Relaxed point defects in Hg2ZnCdS4 (I-4)

Each is one defect in a periodic cell, named by the atoms that it adds and removes. Nearby atoms may have rearranged, and its site needn't be the most stable one. Unless it was free, the lattice is the bulk crystal's, which may come from another functional.

One S vacancy (Cd6Hg12S23Zn6, charge +2), relaxed in r2SCAN+rVV10:
47
Lattice="2.8748 -8.6244 -5.735 2.8748 8.6244 -5.735 8.6244 -2.8748 5.735" pbc="T T T"
Hg 5.773 -2.93 -8.69
Zn 8.954 -0.357 -8.244
Hg 5.419 3.191 -8.247
S 4.169 -4.387 -7.273
S 7.241 -1.388 -7.232
S 4.226 1.292 -7.246
Cd 6.031 -5.41 -6.056
Hg 8.631 -2.916 -5.654
Hg 2.906 -2.763 -5.748
Cd 5.787 0.016 -5.717
Cd 11.487 0.027 -5.711
Hg 8.595 2.853 -5.664
Cd 5.743 5.74 -5.697
S 7.06 -4.268 -4.151
S 12.838 -4.221 -4.209
S 4.43 -1.496 -4.225
S 10.164 -1.503 -4.233
S 7.096 1.503 -4.191
S 4.441 4.166 -4.238
Hg 8.701 -5.789 -2.869
Zn 5.711 -2.854 -2.888
Zn 11.476 -2.845 -2.904
Hg 2.868 0.026 -2.911
Zn 5.777 2.846 -2.859
Hg 8.584 5.715 -2.937
Hg 8.639 -0.012 -2.811
S 10.094 -9.904 -1.553
S 10.158 -4.183 -1.551
S 7.091 -7.25 -1.509
S 4.425 -4.205 -1.496
S 1.389 -1.569 -1.541
S 7.08 -1.566 -1.535
S 4.426 1.494 -1.52
S 10.175 1.563 -1.526
S 7.084 4.214 -1.507
Hg 11.139 5.464 -0.358
Cd 8.617 -2.882 -0.044
Hg 5.857 0.016 -0.008
Hg 11.447 -0.006 0.01
Cd 8.617 2.863 -0.018
S 9.961 -7.038 1.451
S 7.295 -4.383 1.491
S 9.937 -1.373 1.492
S 4.204 -1.304 1.462
S 7.335 1.34 1.512
Zn 8.611 -5.737 2.821
Zn 8.649 -0.033 2.844

One S vacancy (Cd6Hg12S23Zn6, charge -2), loosely relaxed in r2SCAN+rVV10:
47
Lattice="2.8748 -8.6244 -5.735 2.8748 8.6244 -5.735 8.6244 -2.8748 5.735" pbc="T T T"
Hg 5.531 -2.903 -8.655
Zn 8.792 -0.144 -8.345
S 4.318 1.405 -7.424
S 7.206 -1.347 -7.266
S 4.151 -4.463 -7.205
Cd 5.655 0.05 -5.801
Hg 2.96 2.778 -5.846
Hg 8.524 -2.956 -5.701
Hg 8.427 2.995 -5.705
Cd 5.55 5.887 -5.706
Cd 5.359 -6.008 -5.54
Hg 3.658 -8.299 -5.38
S 6.922 -4.298 -4.251
S 12.948 -4.085 -4.332
S 10.151 -1.566 -4.297
S 4.4 -1.517 -4.274
S 6.996 1.518 -4.204
S 4.344 4.233 -4.208
Hg 3.801 -6.066 -3.144
Hg 8.585 -5.719 -2.89
Zn 11.572 -2.87 -2.911
Zn 5.698 -2.848 -2.85
Hg 8.672 -0.005 -2.906
Hg 2.789 -0.095 -2.816
Zn 5.659 2.879 -2.828
S 10.168 -4.188 -1.554
S 1.19 -1.599 -1.625
S 7.072 4.228 -1.556
S 10.222 -10.009 -1.513
S 7.111 -1.51 -1.544
S 10.137 1.549 -1.532
S 4.257 1.577 -1.476
S 7.065 -7.226 -1.426
S 4.358 -3.97 -1.379
Cd 8.697 -8.661 -0.063
Hg 5.737 0.065 -0.062
Cd 8.63 -2.868 -0.009
Cd 8.682 2.979 -0.022
Hg 11.341 -5.805 0.087
S 7.295 -4.423 1.469
S 4.17 -1.28 1.525
S 9.958 -1.318 1.477
S 7.298 1.412 1.469
S 10.007 -7.28 1.558
Zn 8.637 -5.887 2.73
Zn 8.566 -0.013 2.845
Hg 5.823 -2.824 2.867

One Hg vacancy (Cd6Hg11S24Zn6, charge -2), relaxed in r2SCAN+rVV10:
47
Lattice="2.8748 -8.6244 -5.735 2.8748 8.6244 -5.735 8.6244 -2.8748 5.735" pbc="T T T"
Hg 5.729 -2.877 -8.607
S 4.354 1.421 -7.444
S 7.286 -1.335 -7.267
S 4.208 -4.402 -7.217
Hg 3.01 2.732 -5.853
Cd 5.692 0.072 -5.841
Cd 5.675 -5.803 -5.659
Hg 8.613 -2.855 -5.723
Hg 3.028 -8.521 -5.602
S 4.464 -1.504 -4.259
S 7.085 1.533 -4.262
S 4.407 4.227 -4.252
S 7.082 -4.223 -4.22
S 12.819 -4.211 -4.241
S 10.185 -1.544 -4.218
S 4.349 -7.147 -4.042
Zn 5.724 -8.593 -2.937
Hg 2.874 -0.047 -2.87
Hg 8.651 0.035 -2.891
Zn 5.746 2.872 -2.902
Hg 8.579 -5.758 -2.796
Zn 5.706 -2.906 -2.824
Zn 11.547 -2.855 -2.8
S 4.268 -4.292 -1.721
S 10.165 -9.957 -1.479
S 7.089 -7.346 -1.472
S 10.176 -4.226 -1.489
S 1.297 -1.533 -1.508
S 7.11 -1.539 -1.529
S 10.162 1.546 -1.489
S 4.383 1.569 -1.512
S 7.089 4.201 -1.524
Hg 5.63 -5.614 -0.149
Cd 2.917 -2.95 -0.119
Cd 8.637 -2.873 0.008
Hg 5.732 -0.005 -0.003
Cd 8.627 2.876 -0.002
Cd 8.699 -8.558 0.091
Hg 11.381 -5.844 0.167
S 7.278 -4.431 1.482
S 4.182 -1.389 1.486
S 9.969 -1.319 1.507
S 7.28 1.355 1.521
S 10.045 -7.229 1.705
Zn 8.647 -5.804 2.808
Hg 5.787 -2.864 2.874
Zn 8.623 0.007 2.889

One Cd vacancy (Cd5Hg12S24Zn6, charge -2), relaxed in r2SCAN+rVV10:
47
Lattice="2.8748 -8.6244 -5.735 2.8748 8.6244 -5.735 8.6244 -2.8748 5.735" pbc="T T T"
Hg 5.762 -0.002 -11.423
Zn 8.59 -0.061 -8.573
Hg 5.864 -2.782 -8.49
Hg 5.644 2.765 -8.46
S 4.213 -4.39 -7.269
S 7.148 -1.13 -7.147
S 4.343 1.121 -7.13
Hg 8.515 -2.723 -5.828
Hg 2.984 2.733 -5.824
Cd 5.743 -5.722 -5.749
Cd 11.488 0.018 -5.727
Cd 5.735 5.716 -5.749
Hg 3.013 -2.78 -5.614
Hg 8.47 2.769 -5.637
S 4.631 -1.395 -4.345
S 6.871 1.386 -4.347
S 4.442 -7.257 -4.217
S 7.093 -4.202 -4.235
S 12.813 -4.228 -4.214
S 10.152 -1.518 -4.216
S 4.384 4.218 -4.222
Hg 2.993 -0.112 -2.983
Hg 8.525 0.11 -2.988
Zn 5.694 -2.837 -2.908
Zn 5.794 2.834 -2.927
Zn 11.498 2.849 -2.867
Hg 8.626 5.709 -2.856
Hg 8.61 -5.722 -2.832
Zn 11.526 -2.809 -2.837
S 10.15 -9.952 -1.513
S 7.077 -7.286 -1.513
S 4.404 -4.222 -1.538
S 10.184 -4.218 -1.503
S 7.114 -1.563 -1.521
S 1.349 -1.532 -1.529
S 10.159 1.505 -1.507
S 4.39 1.562 -1.525
S 7.062 4.202 -1.498
Cd 8.643 -2.878 -0.003
Hg 5.75 -0.002 -0.043
Cd 8.637 2.87 -0.011
S 9.99 -7.098 1.511
S 7.287 -4.438 1.482
S 4.205 -1.364 1.503
S 9.973 -1.365 1.529
S 7.284 1.349 1.509
Zn 8.637 -0.001 2.856

One interstitial S atom (Cd6Hg12S25Zn6, charge -2), loosely relaxed in r2SCAN+rVV10:
49
Lattice="2.8748 -8.6244 -5.735 2.8748 8.6244 -5.735 8.6244 -2.8748 5.735" pbc="T T T"
Zn 8.614 -0.075 -8.575
Hg 5.985 -2.856 -8.503
S 4.16 1.442 -7.253
S 7.296 -1.368 -7.143
S 4.05 -4.634 -6.775
Cd 5.603 -0.016 -5.806
Hg 8.733 -3.043 -5.738
Hg 8.439 2.867 -5.713
Cd 5.839 -5.832 -5.609
Hg 3.097 2.953 -5.633
S 10.075 -1.452 -4.307
S 7.036 1.364 -4.282
S 4.433 -7.374 -4.185
S 7.132 -4.217 -4.182
S 12.811 -3.845 -4.169
S 4.387 -1.508 -4.198
S 4.982 4.225 -4.227
Hg 2.851 -5.746 -3.048
Zn 5.762 -2.859 -2.923
Zn 11.377 -2.696 -2.89
Zn 11.381 2.857 -2.936
Hg 8.556 -5.864 -2.799
Hg 2.782 -0.043 -2.8
Hg 8.574 -0.04 -2.829
Zn 5.924 2.766 -2.83
Hg 8.616 5.751 -2.838
S 10.131 -9.855 -1.679
S 4.412 -4.234 -1.651
S 10.058 1.536 -1.685
S 10.096 -4.166 -1.589
S 4.385 1.549 -1.558
S 1.225 -1.598 -1.49
S 7.005 -1.536 -1.502
S 7.233 4.107 -1.457
S 6.998 -7.334 -1.449
Cd 2.959 -2.82 -0.151
Hg 11.389 -11.363 -0.107
Hg 11.449 -5.621 -0.05
Cd 8.521 -2.934 -0.058
Cd 8.661 -8.641 -0.047
Hg 5.702 0.075 0.048
Cd 8.827 2.953 0.134
S 7.179 -4.43 1.434
S 9.893 -7.055 1.477
S 9.877 -1.6 1.494
S 4.191 -1.355 1.503
S 7.198 1.388 1.514
S 10.377 1.536 1.576
Zn 8.859 0.131 2.776

One interstitial Hg atom (Cd6Hg13S24Zn6, charge +2), loosely relaxed in r2SCAN+rVV10:
49
Lattice="2.8748 -8.6244 -5.735 2.8748 8.6244 -5.735 8.6244 -2.8748 5.735" pbc="T T T"
Hg 5.769 -2.92 -8.703
Hg 5.706 2.867 -8.581
S 7.207 -1.292 -7.361
S 4.166 -4.321 -7.311
S 4.197 1.306 -7.281
Cd 5.554 -5.702 -5.803
Hg 8.624 -2.497 -5.776
Cd 5.734 0.016 -5.785
Cd 5.733 5.708 -5.771
Hg 2.89 -8.619 -5.715
Hg 2.917 2.828 -5.732
Hg 8.547 2.913 -5.688
Hg 2.924 -2.885 -5.635
Hg 8.62 -5.737 -5.457
S 7.054 -4.169 -4.256
S 4.435 4.19 -4.25
S 4.393 -7.237 -4.232
S 12.846 -4.224 -4.244
S 4.463 -1.485 -4.211
S 10.205 -1.504 -4.193
S 7.06 1.493 -4.245
Hg 2.744 -0.123 -2.987
Zn 5.719 -8.594 -2.935
Zn 11.525 -2.898 -2.92
Hg 8.637 0.066 -2.889
Zn 5.752 2.852 -2.92
Zn 5.694 -2.841 -2.82
Hg 8.622 -5.742 -2.305
S 7.187 -1.592 -1.586
S 10.223 1.484 -1.554
S 10.156 -9.931 -1.475
S 7.012 -7.348 -1.468
S 4.395 -4.217 -1.537
S 10.237 -4.155 -1.461
S 1.319 -1.559 -1.49
S 4.375 1.503 -1.515
S 7.119 4.227 -1.529
Cd 8.816 2.845 -0.058
Cd 8.637 -8.606 0.025
Cd 8.653 -2.856 0.025
Hg 5.75 -0.348 -0.022
S 9.96 -7.081 1.51
S 7.31 -4.42 1.487
S 4.153 -1.412 1.544
S 9.953 -1.319 1.529
S 7.31 1.296 1.471
Hg 5.905 -2.787 2.771
Zn 8.631 -5.752 2.861
Zn 8.649 -0.034 2.932

One interstitial Cd atom (Cd7Hg12S24Zn6, charge +2), relaxed in r2SCAN+rVV10:
49
Lattice="2.8748 -8.6244 -5.735 2.8748 8.6244 -5.735 8.6244 -2.8748 5.735" pbc="T T T"
Hg 5.757 -2.902 -8.602
Zn 8.494 0.011 -8.605
Hg 5.704 2.84 -8.559
S 7.23 -1.326 -7.256
S 4.232 -4.396 -7.241
S 4.195 1.329 -7.233
Cd 5.721 -5.757 -5.753
Hg 2.926 -2.902 -5.685
Hg 8.595 -2.791 -5.737
Cd 5.727 0.007 -5.746
Hg 2.892 2.898 -5.722
Cd 11.509 -0.003 -5.562
Hg 8.45 3.036 -5.581
Hg 3.013 8.403 -5.549
S 7.046 -4.206 -4.29
S 4.391 -7.235 -4.229
S 12.783 -4.255 -4.193
S 10.147 -1.561 -4.192
S 4.437 -1.513 -4.214
S 7.072 1.489 -4.205
S 4.437 4.25 -4.246
Cd 8.62 -8.631 -2.918
Zn 5.764 -2.866 -2.906
Zn 11.501 -2.87 -2.851
Hg 2.888 0.002 -2.917
Hg 8.66 0.016 -2.854
Zn 5.735 2.872 -2.916
Zn 11.501 2.851 -2.861
Hg 8.584 -5.455 -2.803
Hg 8.68 5.486 -2.799
S 4.43 -4.221 -1.579
S 7.152 -1.6 -1.552
S 1.341 -1.518 -1.562
S 4.358 1.595 -1.559
S 10.205 -9.982 -1.461
S 7.054 -7.267 -1.46
S 10.224 -4.202 -1.451
S 10.16 1.549 -1.514
S 7.009 4.203 -1.495
Hg 5.752 0 -0.293
Cd 2.824 -2.951 -0.136
Cd 8.661 2.948 -0.093
Cd 8.679 -2.842 -0.001
S 9.99 -7.075 1.549
S 7.367 -4.418 1.466
S 4.143 -1.389 1.458
S 9.983 -1.336 1.5
S 7.331 1.394 1.47
Zn 8.747 0.014 2.859

S in place of one Hg atom (Cd6Hg11S25Zn6, charge +2), loosely relaxed in r2SCAN+rVV10:
48
Lattice="2.8748 -8.6244 -5.735 2.8748 8.6244 -5.735 8.6244 -2.8748 5.735" pbc="T T T"
S 5.726 -0.057 -11.233
Zn 8.708 -0.221 -8.532
Hg 6.023 -3.142 -8.361
Hg 5.435 3.154 -8.398
S 4.162 -4.396 -7.272
S 7.279 -1.359 -7.169
S 4.228 1.344 -7.208
Cd 5.615 -5.839 -5.805
Cd 5.757 0.014 -5.687
Hg 8.61 2.864 -5.674
Hg 8.608 -3.018 -5.625
S 4.11 -7.594 -4.321
S 6.94 -4.334 -4.261
S 13.121 -4.059 -4.256
S 10.157 -1.503 -4.292
S 4.486 4.173 -4.277
S 4.385 -1.492 -4.202
S 7.097 1.509 -4.186
Hg 8.6 -5.786 -2.933
Zn 5.715 -2.886 -2.914
Zn 11.462 -2.699 -2.858
Hg 2.867 0.024 -2.793
Hg 8.638 -0.014 -2.828
Zn 5.782 2.86 -2.846
S 10.193 -4.208 -1.664
S 6.986 -7.252 -1.613
S 4.415 -4.252 -1.551
S 7.089 -1.588 -1.557
S 10.135 -9.843 -1.532
S 1.358 -1.569 -1.465
S 10.207 1.537 -1.529
S 4.409 1.553 -1.483
S 7.118 4.255 -1.536
Cd 8.543 -8.557 -0.092
Cd 8.655 -2.92 -0.091
Cd 8.715 2.956 -0.101
Hg 11.509 -5.624 -0.022
Cd 2.951 -2.878 0
Hg 5.878 0.041 -0.026
Hg 11.406 -0.016 0.089
S 9.9 -7.015 1.407
S 7.389 1.459 1.443
S 7.297 -4.363 1.482
S 9.912 -1.412 1.517
S 4.276 -1.325 1.457
Zn 8.601 -5.701 2.837
Zn 8.609 0.022 2.794
Hg 5.824 -2.819 2.901

S in place of one Cd atom (Cd5Hg12S25Zn6, charge +2), loosely relaxed in r2SCAN+rVV10:
48
Lattice="2.8748 -8.6244 -5.735 2.8748 8.6244 -5.735 8.6244 -2.8748 5.735" pbc="T T T"
Hg 5.802 -2.839 -8.596
Zn 8.609 -0.006 -8.605
Hg 5.756 2.824 -8.602
S 4.277 -4.417 -7.252
S 4.224 1.326 -7.283
S 7.313 -1.35 -7.246
Hg 8.653 -2.935 -5.853
Hg 2.919 2.848 -5.79
Hg 14.318 -2.892 -5.712
Cd 5.719 -5.712 -5.638
S 5.676 -0.072 -5.361
S 10.232 -1.587 -4.337
S 6.808 1.184 -4.294
S 4.418 4.2 -4.268
S 4.402 -7.308 -4.225
S 12.825 -4.285 -4.233
S 7.126 -4.183 -4.224
S 4.511 -1.313 -4.195
Hg 8.661 -5.732 -2.87
Zn 11.529 -2.892 -2.907
Zn 5.886 -2.839 -2.85
Zn 5.566 2.846 -2.838
Hg 8.568 5.786 -2.801
Hg 8.877 -0.285 -2.707
Hg 2.602 0.2 -2.609
S 4.373 -4.11 -1.62
S 10.145 1.53 -1.571
S 7.093 4.072 -1.615
S 10.167 -9.961 -1.528
S 7.133 -7.336 -1.534
S 10.12 -4.108 -1.509
S 1.298 -1.599 -1.517
S 7.104 -1.5 -1.452
S 4.351 1.53 -1.428
Hg 5.974 -5.526 -0.324
Hg 11.431 -5.768 -0.192
Cd 8.708 -8.587 0.013
Cd 2.882 -2.864 0.005
Cd 8.627 2.839 -0.036
Cd 8.589 -2.888 0.098
Hg 5.753 0.026 0.097
S 10.05 -7.045 1.499
S 7.203 -4.429 1.536
S 4.184 -1.354 1.519
S 9.94 -1.288 1.481
S 7.313 1.373 1.534
Zn 8.611 -5.784 2.797
Zn 8.627 0.024 2.882

S in place of one Zn atom (Cd6Hg12S25Zn5, charge +4), relaxed in r2SCAN+rVV10:
48
Lattice="2.8748 -8.6244 -5.735 2.8748 8.6244 -5.735 8.6244 -2.8748 5.735" pbc="T T T"
Hg 5.416 -2.527 -8.354
S 4.264 1.351 -7.365
S 4.245 -4.409 -7.267
S 7.213 -1.186 -7.253
Cd 5.841 -5.676 -5.828
Hg 2.882 -8.553 -5.743
Hg 2.87 -2.881 -5.727
Cd 5.676 0.158 -5.68
Cd 5.797 5.662 -5.699
Hg 8.283 -2.644 -5.569
S 4.528 -7.257 -4.365
S 12.747 -4.194 -4.38
S 10.179 -1.559 -4.324
S 7.096 -4.284 -4.177
S 4.478 -1.509 -4.242
S 7.004 1.767 -4.006
S 4.501 4.042 -3.99
Hg 2.619 -0.379 -3.055
Hg 2.955 -5.786 -3.046
Zn 5.739 -8.554 -2.901
Zn 5.708 -2.933 -2.889
Zn 11.482 -2.899 -2.932
S 5.746 2.882 -2.87
Zn 11.548 2.77 -2.814
Hg 8.656 -5.747 -2.724
Hg 8.919 -0.28 -2.585
S 4.621 1.636 -1.737
S 6.871 4.142 -1.699
S 10.162 -9.924 -1.517
S 7.077 -7.319 -1.496
S 4.354 -4.239 -1.544
S 10.188 -4.171 -1.495
S 7.081 -1.601 -1.532
S 1.3 -1.659 -1.377
S 10.178 1.515 -1.432
Hg 5.992 -5.502 -0.193
Hg 11.402 -0.299 -0.077
Cd 8.538 2.831 -0.071
Cd 8.652 -8.591 -0.009
Cd 8.629 -2.922 0.035
Hg 5.977 -0.196 0.182
S 9.976 -7.099 1.505
S 4.144 -1.344 1.502
S 7.276 1.399 1.537
S 7.321 -4.452 1.603
S 9.949 -1.387 1.598
Hg 5.913 -2.687 2.648
Zn 8.615 0.045 2.878

S in place of one Zn atom (Cd6Hg12S25Zn5, charge +2), loosely relaxed in r2SCAN+rVV10:
48
Lattice="2.8748 -8.6244 -5.735 2.8748 8.6244 -5.735 8.6244 -2.8748 5.735" pbc="T T T"
Hg 5.686 -2.717 -8.585
S 4.302 -4.441 -7.28
S 4.191 1.368 -7.262
S 7.258 -1.239 -7.201
Cd 5.871 -5.753 -5.844
Hg 2.894 -3.012 -5.761
Hg 2.971 3.002 -5.763
Hg 8.49 -2.836 -5.698
Cd 11.502 0.015 -5.712
Cd 5.673 0.052 -5.741
S 4.521 -7.274 -4.336
S 12.811 -4.126 -4.252
S 4.438 -1.55 -4.265
S 10.171 -1.575 -4.265
S 4.26 4.515 -4.343
S 7.084 -4.284 -4.202
S 7.023 1.536 -3.962
Hg 2.628 -0.187 -3.283
Hg 2.898 -5.877 -2.991
Zn 5.737 -8.595 -2.864
Zn 5.682 -2.958 -2.902
Zn 11.512 2.861 -2.866
Zn 11.474 -2.891 -2.848
S 5.746 2.631 -2.798
Hg 8.581 5.775 -2.838
Hg 8.584 -5.751 -2.697
Hg 8.837 -0.258 -2.596
S 4.296 -4.237 -1.558
S 1.306 -1.462 -1.57
S 4.663 1.384 -1.616
S 10.093 1.579 -1.556
S 10.115 -9.913 -1.537
S 10.186 -4.231 -1.462
S 7.05 -1.639 -1.528
S 7.028 -7.304 -1.434
S 7.094 4.189 -1.428
Hg 5.874 -5.493 -0.115
Cd 2.858 -2.778 -0.098
Hg 11.474 -11.429 -0.023
Cd 8.629 -2.913 0.004
Cd 8.677 2.87 0.061
Hg 6.049 -0.247 0.289
S 9.93 -1.253 1.416
S 9.962 -7.11 1.534
S 4.167 -1.343 1.517
S 7.278 -4.372 1.57
S 7.298 1.428 1.59
Zn 8.635 0.018 2.887
